Relaxed surfaces of InGaS3 (Cmc21)

Miller indices refer to the conventional cell with roughly a = 3.8 Å, b = 19.1 Å, c = 6.2 Å. A slab's termination, or an adsorbate's site, needn't be the most stable one. Unless it was free, the lattice is the bulk crystal's, which may come from another functional.

A (100) slab (18 Ga, 18 In and 54 S atoms), relaxed in r2SCAN+rVV10 with the first 30 atoms held:
90
Lattice="6.1573 0 0 0 19.235 0 0 0 29.3939" pbc="T T F"
S 0.06 1.243 12.815
In 4.41 3.207 12.815
S 2.931 5.38 12.815
Ga 4.068 7.416 12.815
S 0.132 7.634 12.815
S 3.21 11.601 12.815
Ga 0.989 11.819 12.815
S 6.009 13.855 12.815
In 1.331 16.028 12.815
S 3.139 17.992 12.815
S 3.21 1.983 14.697
Ga 0.989 2.202 14.697
S 6.009 4.237 14.697
In 1.331 6.411 14.697
S 3.139 8.375 14.697
S 0.06 10.86 14.697
In 4.41 12.824 14.697
S 2.931 14.998 14.697
Ga 4.068 17.033 14.697
S 0.132 17.252 14.697
S 0.06 1.243 16.579
In 4.41 3.207 16.579
S 2.931 5.38 16.579
Ga 4.068 7.416 16.579
S 0.132 7.634 16.579
S 3.21 11.601 16.579
Ga 0.989 11.819 16.579
S 6.009 13.855 16.579
In 1.331 16.028 16.579
S 3.139 17.992 16.579
S 3.356 2.214 6.882
S 0.021 4.277 6.874
S 3.214 7.813 6.93
S 0.135 11.422 6.93
S 3.1 14.958 6.874
S 0.277 17.021 6.882
In 1.473 6.199 7.408
In 4.551 13.036 7.408
Ga 1.366 2.636 7.551
Ga 4.445 16.599 7.551
In 4.464 3.101 8.932
In 1.385 16.134 8.932
S 0.227 1.33 9.007
Ga 4.044 7.321 8.967
S 0.119 7.605 9.008
S 3.198 11.63 9.008
Ga 0.965 11.914 8.967
S 3.305 17.905 9.007
S 2.999 5.227 9.258
S 6.077 14.008 9.258
S 3.26 1.936 10.919
S 6.021 4.225 10.904
S 3.158 8.331 10.892
S 0.079 10.904 10.892
S 2.943 15.01 10.904
S 0.181 17.299 10.919
Ga 1.049 2.241 10.999
In 1.313 6.438 10.95
In 4.392 12.797 10.95
Ga 4.128 16.994 10.999
Ga 1.049 2.241 18.395
In 1.313 6.438 18.444
In 4.392 12.797 18.444
Ga 4.128 16.994 18.395
S 3.26 1.936 18.475
S 6.021 4.225 18.49
S 3.158 8.331 18.502
S 0.079 10.904 18.502
S 2.943 15.01 18.49
S 0.181 17.299 18.475
S 2.999 5.227 20.136
S 6.077 14.008 20.136
S 0.227 1.33 20.387
Ga 4.044 7.321 20.427
S 0.119 7.605 20.386
S 3.198 11.63 20.386
Ga 0.965 11.914 20.427
S 3.305 17.905 20.387
In 4.464 3.101 20.462
In 1.385 16.134 20.462
Ga 1.366 2.636 21.843
Ga 4.445 16.599 21.843
In 1.473 6.199 21.986
In 4.551 13.036 21.986
S 3.356 2.214 22.512
S 0.021 4.277 22.52
S 3.214 7.813 22.464
S 0.135 11.422 22.464
S 3.1 14.958 22.52
S 0.277 17.021 22.512
